Relaxed surfaces of TaNb2Ge2C2 (P63/mmc)

Miller indices refer to the conventional cell with roughly a = 3.2 Å, c = 23.4 Å. A slab's termination, or an adsorbate's site, needn't be the most stable one. Unless it was free, the lattice is the bulk crystal's, which may come from another functional.

A (0001) slab (4 C, 4 Ge, 4 Nb and 2 Ta atoms), relaxed in r2SCAN:
14
Lattice="3.1613 0 0 -1.5807 2.7378 0 0 0 35.4585" pbc="T T F"
Ge 0 0 7.177
Nb 1.581 0.913 9.457
C 0 1.825 10.668
Ta 0 0 11.964
C 1.581 0.913 13.254
Nb 0 1.825 14.489
Ge 0 0 16.515
Ge 0 0 18.944
Nb 0 1.825 20.97
C 1.581 0.913 22.205
Ta 0 0 23.494
C 0 1.825 24.79
Nb 1.581 0.913 26.001
Ge 0 0 28.282
